Relaxed structures: amorphous SiO2/HfO2 with an oxide layer of 75% Tb and 25% Sr

Each slab has the added oxide between SiO2 below and HfO2 above. Learned potentials melted, quenched and relaxed it. DFT then relaxed only its middle, for up to 12 steps.

A slab (Hf24O107Si24Sr2Tb6), relaxed in r2SCAN:
163
Lattice="10.5 0 0 0 10.5 0 0 0 29" pbc="T T F"
O 4.816 9.271 5.16
O 5.303 1.534 5.286
O 2.946 6.941 5.383
O 7.318 10.379 5.371
O 1.127 8.597 5.474
O 5.71 4.229 5.587
Si 5.718 0.02 5.733
O 1.994 0.681 5.803
O 0.053 6.23 5.95
O 5.503 6.865 5.867
Si 4.252 7.87 5.875
O 3.381 3.003 6.134
O 7.854 5.862 6.085
Si 1.434 7.113 6.069
O 9.991 10.393 6.077
O 0.699 2.908 6.243
Si 5.011 2.874 6.168
Si 1.025 9.971 6.302
Si 8.499 0.38 6.383
O 8.59 2.023 6.36
Si 6.28 5.552 6.374
Si 2.096 2.129 6.559
Si 9.253 5.872 6.918
Si 9.8 2.844 7.09
O 3.852 8.416 7.342
O 5.594 0.103 7.356
O 9.397 4.352 7.456
O 5.571 2.79 7.712
O 1.685 7.072 7.688
O 1.512 9.627 7.832
O 8.112 10.235 7.826
O 6.005 5.307 7.975
O 2.183 1.842 8.164
O 9.069 6.907 8.181
Si 2.499 8.381 8.224
O 10.091 1.973 8.427
Si 6.66 10.375 8.538
Si 5.738 3.947 8.851
O 6.301 8.882 9.06
Si 0.964 2.391 9.209
O 7.259 3.417 9.17
O 1.284 3.964 9.384
Si 9.114 6.556 9.803
O 2.988 8.536 9.771
O 6.474 0.735 9.948
O 2.827 6.003 10.14
O 4.885 3.999 10.189
O 0.18 6.343 10.175
O 8.318 5.304 10.425
O 8.145 7.692 10.435
Sr 3.597 0.772 10.497
Si 8.04 3.741 10.519
Si 1.399 5.244 10.467
Si 6.582 8.146 10.469
O 0.907 1.478 10.581
O 9.458 3.054 10.719
O 5.225 7.262 10.678
Si 3.567 7.297 10.815
O 8.752 0.64 11.293
Si 7.149 0.357 11.495
Si 9.973 1.736 11.518
O 7.004 3.201 11.648
O 6.702 9.261 11.671
Si 5.449 3.765 11.758
O 1.374 4.649 11.916
O 4.345 2.739 12.306
O 3.081 7.569 12.289
O 5.756 5.138 12.511
O 3.453 10.457 12.584
O 6.344 0.927 12.749
O 10.335 2.088 13.001
Tb 2.089 8.995 13.607
Hf 4.506 1.235 13.812
Tb 1.493 3.609 13.786
O 7.167 6.939 13.868
O 8.481 10.24 13.922
Si 6.53 5.442 13.962
O 10.305 8.042 13.971
Tb 6.677 8.976 14.338
O 7.856 4.593 14.401
O 2.631 1.593 14.575
Si 9.663 9.384 14.615
O 0.479 10.349 14.749
Sr 8.424 2.218 14.779
O 5.289 5.276 14.948
O 0.453 5.132 14.99
O 5.048 10.282 15.065
O 5.459 2.437 15.209
O 2.951 4.455 15.246
Tb 9.233 6.313 15.188
O 2.998 8.532 15.443
O 0.326 2.696 15.699
O 8.663 8.746 15.84
Tb 3.833 6.578 15.939
Hf 1.435 1.125 16.068
O 5.599 7.973 16.154
Hf 4.458 3.636 16.334
Hf 1.019 4.322 16.866
Hf 4.583 9.46 16.876
O 2.638 2.797 17.096
O 9.924 5.639 17.323
O 0.179 9.948 17.261
O 2.842 0.24 17.382
O 8.853 1.278 17.377
O 5.596 5.016 17.356
O 2.527 5.59 17.479
O 6.377 10.273 17.629
Hf 8.517 9.758 17.692
O 3.425 8.165 18.185
O 5.041 2.712 18.473
O 0.436 2.965 18.461
Hf 1.604 9.425 18.457
O 8.817 8.13 18.674
Tb 2.842 1.925 19.127
Hf 6.189 4.519 19.104
Hf 6.209 1.152 19.172
Hf 9.374 2.006 19.171
O 7.555 2.862 19.242
Hf 2.676 6.486 19.243
Hf 9.713 6.462 19.171
O 0.97 7.734 19.182
O 8.101 0.248 19.632
O 4.459 0.349 19.684
O 1.102 0.379 19.683
O 4.4 5.343 19.742
O 1.012 5.362 19.742
O 7.956 5.453 19.651
O 2.724 1.482 21.336
O 6.22 1.479 21.338
O 9.724 1.478 21.342
O 2.726 6.732 21.344
O 6.221 6.728 21.347
O 9.721 6.728 21.347
O 2.719 4.205 21.539
O 6.22 4.204 21.538
O 9.725 4.201 21.538
O 2.72 9.456 21.542
O 6.222 9.451 21.537
O 9.721 9.452 21.533
Hf 0.97 0.068 21.823
Hf 4.473 0.066 21.824
Hf 7.971 0.067 21.823
Hf 0.971 5.317 21.831
Hf 4.47 5.318 21.832
Hf 7.973 5.318 21.829
Hf 2.721 2.729 22.924
Hf 6.219 2.731 22.922
Hf 9.722 2.732 22.924
Hf 2.721 7.982 22.928
Hf 6.222 7.98 22.928
Hf 9.722 7.984 22.926
O 0.979 1.436 23.297
O 4.473 1.436 23.296
O 7.964 1.439 23.294
O 7.973 3.878 23.349
O 0.977 6.689 23.3
O 4.472 6.685 23.306
O 7.973 6.688 23.302
O 4.473 9.126 23.35
O 7.972 9.129 23.35
O 0.969 3.876 23.357
O 4.467 3.876 23.352
O 0.967 9.129 23.351

A slab (Hf24O107Si24Sr2Tb6), relaxed in r2SCAN:
163
Lattice="10.5 0 0 0 10.5 0 0 0 29" pbc="T T F"
O 3.835 1.949 5.249
O 5.42 7.312 5.248
O 4.566 9.791 5.332
O 7.179 9.641 5.41
O 4.214 4.76 5.496
O 2.009 0.063 5.683
O 0.617 8.298 5.74
O 9.753 10.49 5.741
O 2.869 7.014 5.787
Si 5.799 8.831 5.814
Si 3.579 0.453 5.892
O 0.619 5.64 5.875
Si 4.319 6.324 5.992
O 7.817 1.751 6.099
Si 3.627 3.347 6.095
Si 8.202 0.136 6.221
Si 0.658 9.84 6.237
O 2.006 3.444 6.273
Si 1.352 7.005 6.336
O 9.778 3.491 6.383
Si 0.667 4.243 6.705
Si 8.435 2.931 7.083
O 5.976 8.555 7.407
O 3.978 0.544 7.47
O 4.425 3.103 7.491
O 7.401 4.099 7.606
O 4.625 6.351 7.594
O 0.725 9.852 7.846
O 8.092 10.269 7.816
O 1.272 7.04 7.969
Si 4.677 1.736 8.329
O 0.771 4.534 8.304
Si 5.634 7.336 8.42
O 8.822 2.155 8.45
O 6.238 1.427 8.653
Si 0.612 8.417 8.695
Si 7.788 0.97 8.864
O 6.863 6.361 8.87
Si 7.023 4.788 9.032
O 9.744 7.966 9.36
O 5.63 4.253 9.634
O 2.972 4.419 9.621
Si 1.384 4.029 9.7
O 4.153 2.086 9.843
O 1.148 2.416 9.802
O 4.956 7.892 9.76
O 1.581 8.484 9.984
Si 4.261 3.688 10.224
O 8.127 4.5 10.193
O 7.95 0.644 10.459
Tb 3.429 8.831 10.909
O 2.495 0.313 10.988
O 0.815 4.876 10.961
Si 1.303 1.38 11.066
Tb 0.282 7.036 11.067
O 10.366 0.705 11.428
Si 8.274 4.931 11.743
Si 8.841 0.383 11.803
O 4.285 3.806 11.828
O 8.645 6.519 11.876
O 2.632 7.154 12.229
O 1.789 2.324 12.278
O 8.639 9.393 12.361
Sr 3.956 1.518 12.611
O 9.251 4.047 12.614
O 6.799 4.838 12.562
Tb 4.409 5.74 12.836
O 4.391 9.659 12.812
O 8.381 1.321 13.097
Tb 0.821 3.963 13.224
O 0.163 7.677 13.247
Hf 8.637 7.798 13.518
O 6.386 7.998 13.733
O 2.728 5.16 14.021
Si 4.942 8.752 13.999
Si 7.098 4.751 14.184
Hf 1.845 7.037 14.192
O 3.947 7.532 14.453
Si 7.929 1.747 14.578
O 7.613 3.32 14.701
O 8.006 5.994 14.66
O 1.181 2.508 14.846
O 5.628 5.125 14.81
O 6.505 1.033 14.904
O 0.384 5.614 14.884
O 8.726 8.479 15.476
O 5.036 9.522 15.458
O 8.923 1.388 15.859
Tb 6.411 7.11 15.924
O 1.343 8.175 15.887
Si 5.543 0.439 16.072
O 4.385 1.539 16.367
Hf 0.41 2.006 16.446
Sr 3.762 4.348 16.429
Si 0.428 5.407 16.472
O 10.201 3.976 16.927
Hf 10.11 8.356 16.87
O 1.901 5.721 17.013
O 9.85 6.413 17.223
O 1.248 0.29 17.273
O 4.762 6.735 17.311
O 6.407 0.001 17.396
O 1.995 2.805 17.569
O 7.4 2.994 17.813
O 7.259 6.278 17.759
Tb 2.852 7.743 17.762
O 3.809 9.757 17.942
Hf 8.141 1.042 17.984
Hf 3.124 1.11 17.997
O 9.22 9.778 18.09
Hf 8.503 4.758 18.168
O 9.956 1.708 18.608
O 4.834 4.452 18.697
O 0.947 8.516 18.717
Hf 5.718 6.394 19.151
Hf 0.397 10.329 19.202
O 4.664 1.366 19.273
Hf 5.929 2.993 19.331
Hf 0.866 3.375 19.335
Hf 5.388 9.639 19.361
O 9.801 4.542 19.533
O 4.287 7.935 19.599
O 6.819 8.272 19.575
O 7.253 1.14 19.735
O 1.874 1.206 19.726
O 2.157 4.631 19.826
O 7.131 4.729 19.777
O 0.721 2.954 21.385
O 5.967 2.97 21.383
O 0.725 6.457 21.386
O 5.97 6.46 21.384
O 0.718 9.963 21.379
O 5.969 9.957 21.376
O 3.246 2.964 21.583
O 8.495 2.963 21.578
O 3.248 6.461 21.579
O 8.5 6.457 21.573
O 3.246 9.962 21.571
O 8.492 9.959 21.582
Hf 2.13 1.211 21.865
Hf 7.383 1.212 21.865
Hf 2.133 4.712 21.871
Hf 7.379 4.712 21.868
Hf 2.133 8.212 21.863
Hf 7.382 8.207 21.864
Hf 4.716 2.963 22.969
Hf 9.967 2.959 22.967
Hf 4.718 6.462 22.969
Hf 9.966 6.457 22.966
Hf 4.716 9.961 22.959
Hf 9.969 9.958 22.964
O 0.76 1.206 23.339
O 6.009 1.213 23.332
O 0.759 4.707 23.34
O 6.01 4.714 23.343
O 0.76 8.214 23.333
O 6.01 8.212 23.336
O 3.569 1.21 23.39
O 8.82 1.212 23.392
O 3.569 4.715 23.4
O 8.819 4.712 23.395
O 3.569 8.215 23.39
O 8.82 8.204 23.392

A slab (Hf24O107Si24Sr2Tb6), relaxed in r2SCAN:
163
Lattice="10.5 0 0 0 10.5 0 0 0 29" pbc="T T F"
O 3.696 0.195 5.141
O 1.957 2.213 5.178
O 0.95 10.071 5.228
O 6.264 9.827 5.341
O 7.103 7.134 5.514
O 8.821 9.131 5.524
Si 2.177 0.62 5.601
O 6.562 4.452 5.609
O 9.173 5.46 5.604
O 1.336 4.87 5.695
O 0.394 7.495 5.856
Si 5.102 0.3 5.997
Si 2.313 3.588 6.045
O 3.919 3.954 5.953
Si 7.304 8.705 5.969
Si 10.387 9.056 6.012
O 5.554 1.892 6.117
Si 7.601 5.665 6.051
Si 0.138 5.901 6.205
Si 5.445 3.518 6.411
O 2.238 0.575 7.209
O 4.855 10.169 7.481
O 2.057 3.175 7.592
O 6.982 8.707 7.582
O 10.259 9.547 7.554
O 7.612 5.646 7.673
O 0.058 5.784 7.82
O 5.776 3.847 8.001
Si 1.889 1.726 8.277
Si 5.565 8.991 8.347
O 4.657 7.613 8.386
O 0.335 1.472 8.673
O 1.911 7.355 8.717
Si 6.919 4.729 8.805
Si 10.296 10.442 8.883
Si 0.841 6.192 9.177
Si 3.358 7.729 9.354
O 2.709 1.344 9.634
O 7.803 3.589 9.575
O 3.401 9.284 9.807
O 6.026 9.423 9.821
O 9.04 0.023 9.899
O 6.192 5.615 9.936
O 0.935 9.826 9.897
O 1.763 5.099 9.958
O 10.224 6.619 10.271
Si 2.371 10.403 10.325
O 6.276 1.488 10.469
O 3.644 6.806 10.619
Si 7.303 2.699 10.849
Si 6.208 10.463 11.008
Si 2.801 5.538 11.161
Si 8.948 0.397 11.533
Si 6.554 5.386 11.503
O 8.556 1.999 11.571
O 8.1 5.783 11.594
O 3.685 4.34 11.665
Si 9.64 6.201 11.742
O 6.485 3.743 11.83
O 7.535 10.073 11.872
O 2.47 10.477 11.948
O 5.073 10.27 12.121
O 10.401 4.87 12.399
O 1.967 6.285 12.424
O 5.709 6.132 12.613
O 9.985 0.064 12.658
O 9.589 7.458 12.722
Si 3.737 10.375 12.983
Si 1.131 5.26 13.424
Sr 7.383 7.997 13.539
Sr 0.848 8.812 13.457
Tb 4.638 4.339 13.589
O 3.505 8.884 13.665
O 3.73 1.035 14.066
O 2.332 4.382 14.101
O 0.376 5.899 14.71
O 6.615 4.635 14.796
O 4.369 6.608 15.063
Si 3.59 8.058 15.097
O 2.062 7.766 15.517
O 8.014 9.489 15.517
O 0.875 10.415 15.789
Tb 9.178 5.042 15.868
O 7.607 6.81 15.907
Tb 9.361 0.717 15.961
Tb 2.892 0.58 16.056
O 8.377 2.864 16.123
O 4.341 9.084 16.089
Tb 2.274 5.419 16.152
Hf 5.86 5.641 16.212
O 4.3 4.242 16.34
O 0.557 4.027 16.537
Hf 7.824 8.464 17.17
O 9.675 7.083 17.595
Tb 0.9 8.66 17.698
O 9.343 9.756 17.741
O 2.78 1.941 17.811
O 5.841 7.141 17.778
O 2.808 7.083 17.919
O 2.779 9.847 17.905
O 9.681 1.829 18.021
O 5.988 1.96 17.968
Hf 7.796 2.984 18.007
O 6.454 4.613 18.039
O 6.268 9.616 17.982
O 2.489 4.395 18.216
Hf 4.429 8.671 18.227
Hf 4.34 3.326 18.278
Hf 0.623 3.424 18.43
O 9.166 4.49 18.392
Hf 9.712 6.224 19.446
Hf 6.213 0.553 19.54
Hf 2.615 0.699 19.514
Hf 6.002 6.102 19.519
O 0.858 10.073 19.511
Hf 9.568 0.474 19.564
Hf 2.576 5.948 19.552
O 4.417 4.838 19.66
O 4.413 10.068 19.743
O 0.743 4.899 19.798
O 7.848 2.123 19.908
O 7.844 6.965 19.868
O 0.877 7.384 19.861
O 0.981 2.092 19.976
O 4.276 2.131 19.98
O 4.42 7.383 19.959
O 7.879 10.038 19.96
O 2.616 0.95 21.625
O 6.121 0.95 21.625
O 9.619 0.949 21.626
O 2.624 6.2 21.625
O 6.125 6.2 21.622
O 9.621 6.199 21.624
O 2.624 3.477 21.825
O 6.126 3.478 21.822
O 9.624 3.478 21.824
O 2.623 8.729 21.82
O 6.122 8.727 21.817
O 9.624 8.727 21.82
Hf 0.873 2.365 22.111
Hf 4.376 2.367 22.11
Hf 7.874 2.365 22.111
Hf 0.874 7.616 22.107
Hf 4.373 7.616 22.105
Hf 7.873 7.615 22.105
Hf 2.625 4.951 23.212
Hf 6.126 4.955 23.21
Hf 9.624 4.951 23.212
Hf 2.622 10.203 23.21
Hf 6.122 10.2 23.209
Hf 9.621 10.202 23.21
O 0.871 0.997 23.584
O 4.37 0.998 23.582
O 7.871 0.998 23.586
O 0.873 3.805 23.639
O 4.377 3.808 23.636
O 7.874 3.808 23.636
O 0.874 6.247 23.58
O 4.376 6.248 23.579
O 7.873 6.251 23.583
O 0.872 9.056 23.632
O 4.373 9.056 23.633
O 7.87 9.057 23.629

A slab (Hf24O107Si24Sr2Tb6), relaxed in r2SCAN:
163
Lattice="10.5 0 0 0 10.5 0 0 0 29" pbc="T T F"
O 8.274 3.358 5.085
O 6.327 1.685 5.166
O 5.627 4.313 5.4
O 10.084 5.055 5.494
O 4.597 10.316 5.526
O 1.891 0.118 5.625
Si 6.782 3.162 5.657
O 0.167 2.249 5.8
Si 9.652 3.538 5.941
O 1.067 7.062 5.947
O 9.786 10.264 5.926
O 9.02 7.674 5.966
O 7.184 9.766 6.029
Si 5.993 0.391 6.094
O 3.303 5.57 6.242
O 3.271 8.268 6.166
Si 3.222 9.884 6.247
Si 0.534 0.724 6.329
Si 10.114 6.482 6.304
Si 8.67 9.215 6.457
Si 4.653 4.762 6.666
Si 2.508 6.942 6.659
O 6.888 3.154 7.285
O 4.352 3.371 7.503
O 9.363 3.619 7.524
O 5.704 0.952 7.618
O 5.41 5.811 7.632
O 3.261 10.345 7.799
O 9.987 6.098 7.896
O 0.81 0.624 7.958
Si 5.638 2.513 8.091
O 8.748 9.251 8.079
O 2.224 7.022 8.251
Si 9.175 4.836 8.563
O 6.569 7.898 8.576
Si 2.168 0.381 8.848
O 7.698 5.417 8.827
Si 6.348 6.304 8.832
Si 7.733 8.864 9.288
Si 2.209 7.846 9.614
O 5.732 2.563 9.676
O 1.791 9.423 9.654
O 2.478 1.382 10.028
O 9.718 4.464 10.018
O 7.27 10.14 10.122
O 3.695 7.854 10.229
O 5.727 6.163 10.322
O 8.595 7.905 10.34
O 1.262 6.999 10.61
O 1.236 3.333 11.012
O 4.811 0.545 11.239
Si 5.208 2.156 11.155
Si 4.75 7.109 11.169
Si 2.399 2.323 11.416
Si 10.302 3.939 11.426
O 9.837 10.053 11.426
O 3.874 3.019 11.467
Si 9.119 8.624 11.696
Tb 8.082 0.763 11.838
O 5.436 8.367 11.98
Si 0.84 6.698 12.138
O 6.409 2.5 12.167
O 9.248 2.977 12.172
O 4.085 6.087 12.229
Sr 1.525 9.83 12.289
O 0.285 5.22 12.371
Si 4.935 9.915 12.429
O 10.209 7.751 12.521
O 2.129 1.553 12.774
O 7.988 8.92 12.784
O 2.049 7.326 13.082
O 6.161 0.033 13.274
O 3.667 9.79 13.366
Si 3.394 6.552 13.629
Tb 7.625 3.272 13.83
O 7.924 5.633 13.939
O 8.265 1.048 14.119
Tb 6.856 7.662 14.153
O 4.64 7.064 14.531
O 2.724 5.416 14.55
Si 6.903 0.373 14.735
Sr 3.597 1.298 15.014
O 6.111 1.659 15.331
O 10.05 3.931 15.475
O 6.765 9.48 15.543
O 6.625 4.213 15.676
Hf 8.539 5.392 15.823
Hf 1.205 4.969 15.941
Tb 4.627 5.144 15.967
O 10.253 6.485 15.955
O 2.95 3.498 16.098
O 7.456 7.018 16.326
O 1.938 6.481 17.375
O 4.495 1.512 17.534
Tb 6.537 2.626 17.461
O 4.804 6.766 17.544
O 8.513 1.535 17.58
Tb 10.22 8.092 17.596
O 1.286 1.601 17.699
O 8.481 4.29 17.663
Hf 6.547 8.26 17.743
O 1.579 9.26 17.659
O 4.765 9.311 17.695
O 1.124 4.139 17.799
O 8.337 9.216 17.793
O 4.781 4.124 17.905
Hf 10.058 2.696 18.112
Hf 3.012 2.778 18.097
Hf 3.182 8.018 18.128
O 6.828 6.643 19.049
O 10.086 6.487 19.058
Hf 4.805 0.233 19.228
Hf 8.334 0.164 19.224
Hf 1.324 0.138 19.259
O 6.552 1.252 19.261
Hf 1.426 5.497 19.302
Hf 5.021 5.506 19.308
Hf 8.37 5.343 19.373
O 3.043 1.313 19.582
O 10.08 1.32 19.57
O 3.169 6.626 19.61
O 2.981 4.075 19.713
O 3.103 9.283 19.74
O 6.527 9.262 19.654
O 10.181 9.309 19.674
O 10.049 4 19.771
O 6.632 4.171 19.759
O 1.345 5.206 21.39
O 4.847 5.21 21.392
O 8.338 5.211 21.392
O 1.345 10.455 21.386
O 4.846 10.459 21.387
O 8.337 10.46 21.387
O 1.348 2.68 21.581
O 4.85 2.682 21.587
O 8.348 2.683 21.585
O 1.348 7.929 21.583
O 4.848 7.932 21.587
O 8.347 7.932 21.585
Hf 3.098 3.795 21.872
Hf 6.598 3.8 21.876
Hf 10.098 3.795 21.873
Hf 3.099 9.044 21.87
Hf 6.597 9.049 21.873
Hf 10.098 9.044 21.869
Hf 1.348 1.208 22.968
Hf 4.849 1.209 22.972
Hf 8.347 1.21 22.971
Hf 1.348 6.459 22.973
Hf 4.849 6.46 22.977
Hf 8.346 6.461 22.976
O 3.098 5.164 23.346
O 10.097 5.165 23.344
O 3.097 10.414 23.341
O 6.596 10.416 23.349
O 10.095 10.414 23.338
O 3.097 2.355 23.399
O 6.599 2.357 23.399
O 10.099 2.355 23.398
O 6.595 5.166 23.354
O 3.097 7.607 23.4
O 6.599 7.608 23.401
O 10.099 7.607 23.399

A slab (Hf24O107Si24Sr2Tb6), relaxed in r2SCAN:
163
Lattice="10.5 0 0 0 10.5 0 0 0 30" pbc="T T F"
O 10.432 10.447 5.447
O 2.629 0.649 5.548
O 0.204 5.222 5.545
O 7.85 9.579 5.571
O 0.784 2.546 5.726
O 2.8 4.302 5.665
O 8.093 5.905 5.736
O 5.471 4.987 5.777
O 6.049 7.687 5.93
O 9.876 7.841 5.899
O 5.212 10.276 5.944
Si 1.084 0.961 6.029
Si 1.238 4.073 6.126
Si 9.383 9.387 6.14
Si 6.55 6.152 6.243
Si 9.622 6.257 6.246
O 4.524 2.376 6.261
Si 6.425 9.243 6.328
Si 4.026 0.804 6.417
Si 4.257 4.004 6.36
O 1.032 0.646 7.617
O 1.184 4.244 7.738
O 9.28 9.691 7.745
O 6.723 6.075 7.838
O 3.598 0.367 7.95
O 4.113 4.438 7.918
O 9.85 6.064 7.864
O 6.734 9.429 7.93
O 7.736 3.916 8.38
Si 2.177 0.593 8.739
Si 8.024 10.09 8.694
O 7.815 1.216 8.784
Si 0.467 5.274 8.758
O 5.628 2.714 9.064
Si 7.141 5.287 9.126
Si 7.241 2.618 9.231
Si 4.706 4.024 9.35
O 1.612 6.065 9.597
O 1.688 9.776 9.575
O 2.168 1.792 9.779
O 10.266 4.247 9.816
O 5.742 5.105 9.932
O 8.274 9.606 10.202
O 8.213 5.678 10.288
O 3.522 3.823 10.407
O 7.808 3.117 10.693
Si 8.957 4.286 10.754
Si 2.768 2.568 11.053
Si 2.075 6.347 11.145
Si 1.329 9.38 11.081
O 1.691 7.87 11.395
O 3.572 6.114 11.671
Si 8.758 10.113 11.714
O 10.364 9.533 11.768
O 3.855 1.728 11.9
O 8.824 1.127 12.045
O 1.551 2.976 12.04
O 2.368 10.174 12.055
O 1.077 5.579 12.175
O 9.513 4.124 12.265
O 5.108 9.911 12.382
Si 3.784 0.283 12.669
Si 0.594 4.12 12.711
O 7.713 9.343 12.76
Si 4.093 5.98 13.253
O 5.719 6.161 13.313
Si 6.341 9.89 13.495
Sr 7.848 2.698 13.618
O 3.616 4.601 13.96
O 3.446 7.304 14.014
O 3.415 0.422 14.209
O 6.462 0.853 14.158
Tb 1.269 9.655 14.155
O 0.717 4.052 14.278
O 0.798 1.052 14.614
O 8.098 6.541 14.62
Si 6.646 5.888 14.652
Sr 1.138 6.442 14.743
Tb 2.415 2.506 14.785
O 5.983 8.972 14.809
O 6.563 4.321 14.993
O 9.862 9.236 15.115
O 9.021 2.718 15.695
Tb 8.027 8.412 15.775
O 5.819 6.562 15.999
Hf 4.064 7.79 15.975
O 2.035 8.617 15.982
O 4.182 2.359 16.074
Tb 5.518 0.631 16.281
Tb 9.877 0.777 16.308
O 3.033 5.964 16.308
Tb 4.756 4.389 16.363
O 1.21 2.565 16.744
O 0.345 5.653 16.714
Hf 10.046 3.832 16.932
O 4.262 9.531 16.951
O 7.809 10.495 16.975
O 8.381 7.454 17.826
Hf 2.155 9.269 17.957
O 3.282 4.177 18.144
Hf 1.932 5.876 18.055
O 3.384 7.583 18.071
O 0.082 9.764 18.058
O 2.829 0.699 18.339
O 9.553 1.964 18.306
O 5.982 4.145 18.323
O 8.739 4.377 18.422
O 5.878 1.067 18.623
Hf 2.119 2.573 18.589
Hf 7.314 5.79 18.569
O 0.765 4.213 18.746
O 0.928 7.503 18.819
Hf 7.861 0.812 18.957
Hf 9.641 8.353 19.076
O 5.459 6.339 19.18
Hf 4.576 4.435 19.762
Hf 4.355 0.503 19.856
Hf 9.694 3.314 20.002
O 2.987 5.885 20.029
Hf 4.26 7.731 19.976
O 2.825 9.354 19.986
O 8.325 9.627 19.996
O 3.788 2.486 20.081
O 5.472 9.359 20.15
O 1.075 2.286 20.276
O 8.011 6.073 20.322
O 8.242 2.027 20.482
O 5.671 4.436 21.537
O 0.38 4.368 21.554
O 5.68 7.421 21.552
O 0.56 7.623 21.683
O 3.039 7.665 21.745
O 0.592 0.384 21.798
O 5.851 0.699 21.802
O 3.117 4.203 21.805
O 3.056 0.547 21.891
Hf 2.216 2.411 22.032
Hf 7.043 9.36 22.038
O 8.311 3.904 22.094
Hf 2.01 5.865 22.051
Hf 1.928 9.361 22.115
Hf 7.252 5.73 22.222
O 8.287 7.755 22.265
O 8.362 0.271 22.69
Hf 7.163 2.209 23.18
Hf 4.526 7.638 23.16
Hf 9.89 4.089 23.278
Hf 4.646 4.339 23.314
Hf 9.948 7.431 23.316
Hf 4.578 0.452 23.412
Hf 10.123 0.752 23.411
O 3.802 2.416 23.483
O 0.887 2.415 23.558
O 0.696 5.841 23.62
O 3.383 5.956 23.649
O 5.875 6.168 23.596
O 5.821 9.175 23.608
O 8.756 5.781 23.739
O 3.272 9.298 23.721
O 0.295 9.326 23.764
O 8.974 2.361 24.12
O 6.334 3.694 24.1
O 6.104 1.142 24.42

A slab (Hf24O107Si24Sr2Tb6), relaxed in r2SCAN:
163
Lattice="10.5 0 0 0 10.5 0 0 0 29" pbc="T T F"
O 8.019 7.15 5.118
O 6.321 9.27 5.224
O 5.318 6.712 5.37
O 4.869 4.063 5.511
O 8.17 0.663 5.574
O 5.598 1.404 5.745
Si 6.573 7.713 5.696
O 0.346 6.641 5.766
O 3.066 2.214 5.923
Si 6.651 0.181 6.01
O 2.818 5.676 6.017
Si 4.449 5.534 6.111
O 0.367 1.914 6.162
Si 4.62 2.615 6.243
Si 9.285 6.987 6.157
O 8.524 3.012 6.343
Si 9.27 1.555 6.439
O 1.88 10.378 6.489
Si 1.857 1.486 6.721
Si 1.638 6.504 6.767
O 9.398 8.479 6.809
O 8.886 5.684 7.039
O 2.342 7.92 7.087
O 6.735 7.722 7.316
Si 8.494 4.187 7.455
O 6.513 10.289 7.608
O 4.791 5.529 7.706
Si 1.972 9.331 7.722
O 9.37 0.597 7.762
O 4.869 2.918 7.845
Si 9.541 9.507 8.065
O 7.057 4.287 8.156
O 1.124 5.967 8.234
O 2.27 1.735 8.309
Si 6.81 8.898 8.426
O 9.59 3.572 8.483
Si 5.484 4.293 8.5
O 0.569 9.319 8.558
O 3.149 9.835 8.714
O 8.366 9.038 9.059
Si 2.869 0.783 9.467
O 5.944 8.69 9.692
Si 1.272 5.814 9.893
Si 9.361 3.846 10.099
O 5.213 4.344 10.061
O 3.895 1.638 10.391
O 2.69 5.137 10.361
O 0.289 4.576 10.513
O 8.179 4.773 10.602
O 4.599 6.787 10.594
O 0.886 7.143 10.649
O 1.855 0.555 10.791
O 9.232 2.425 10.923
Si 4.188 5.268 10.956
Si 5.514 7.997 11.071
Sr 0.276 9.253 11.367
O 4.557 9.156 11.63
Si 2.884 1.577 11.739
O 8.516 0.055 12.098
O 6.688 7.546 12.105
Si 8.685 1.633 12.251
O 2.181 2.843 12.337
O 4.7 4.951 12.432
Tb 7.05 5.251 12.374
O 3.716 0.768 12.853
Tb 0.516 4.24 12.877
O 7.49 2.471 13.032
Si 4.219 9.748 13.058
O 9.971 1.897 13.291
O 9.008 5.301 13.504
O 1.231 0.027 13.733
O 3.031 8.81 13.687
O 1.847 5.371 13.922
Tb 7.549 8.941 13.954
O 5.504 9.754 14.014
Si 10.368 0.701 14.334
O 6.566 4.399 14.509
Si 7.113 2.844 14.644
O 9.399 9.947 14.629
Sr 3.981 4.403 14.714
Si 2.23 9.718 14.796
O 6.009 1.843 15.22
O 7.531 7.117 15.251
Hf 8.451 5.229 15.489
O 3.333 0.074 15.564
O 8.405 3.13 15.583
Tb 1.486 6.563 15.672
O 0.166 1.31 15.766
O 1.301 8.819 15.771
Hf 5.324 0.069 16.014
O 10.386 5.026 15.982
O 7.079 9.588 16.041
O 3.587 6.572 16.057
O 2.659 3.083 16.377
Tb 0.49 3.113 16.942
Tb 10.191 9.955 17.005
Hf 6.97 7.819 17.195
O 4.991 8.828 17.217
O 8.073 5.904 17.466
O 4.918 0.938 17.837
Hf 3.773 7.318 17.876
O 8.705 8.493 17.888
O 1.574 0.88 17.953
O 5.519 6.393 18.05
O 1.811 6.541 17.952
Hf 3.29 2.32 18.073
O 8.75 0.743 18.187
O 4.582 3.683 18.585
O 9.617 3.73 18.631
O 1.792 3.562 18.845
O 6.636 8.986 19.246
O 3.315 9.068 19.229
Hf 8.642 5.407 19.32
O 0.05 9.315 19.259
Hf 5.043 10.206 19.424
Hf 8.634 2.249 19.532
Hf 1.71 5.363 19.535
O 7.249 3.85 19.619
Hf 5.512 5.036 19.579
Hf 8.486 9.737 19.551
Hf 1.691 10.328 19.594
O 3.579 6.134 19.935
O 3.45 1.1 20.029
O 10.415 6.153 20.04
O 7.06 0.951 20.089
O 7.068 6.381 20.115
O 10.347 1.302 20.156
O 1.718 5.066 21.693
O 5.214 5.067 21.696
O 8.723 5.069 21.695
O 1.714 10.317 21.688
O 5.223 10.318 21.689
O 8.718 10.319 21.688
O 1.722 2.345 21.876
O 5.217 2.346 21.882
O 8.719 2.345 21.882
O 1.719 7.591 21.886
O 5.218 7.593 21.884
O 8.717 7.594 21.884
Hf 3.468 1.227 22.167
Hf 6.968 1.228 22.17
Hf 10.47 1.226 22.169
Hf 3.468 6.474 22.178
Hf 6.967 6.477 22.175
Hf 10.468 6.475 22.178
Hf 1.721 3.81 23.274
Hf 5.217 3.81 23.277
Hf 8.721 3.81 23.275
Hf 1.718 9.061 23.273
Hf 5.219 9.062 23.273
Hf 8.718 9.065 23.273
O 6.968 5.104 23.646
O 3.466 10.351 23.635
O 6.97 10.357 23.645
O 10.467 10.355 23.643
O 3.468 2.657 23.702
O 6.968 2.663 23.698
O 10.472 2.661 23.695
O 3.464 5.101 23.652
O 10.473 5.103 23.653
O 3.47 7.911 23.704
O 6.967 7.914 23.702
O 10.466 7.913 23.701
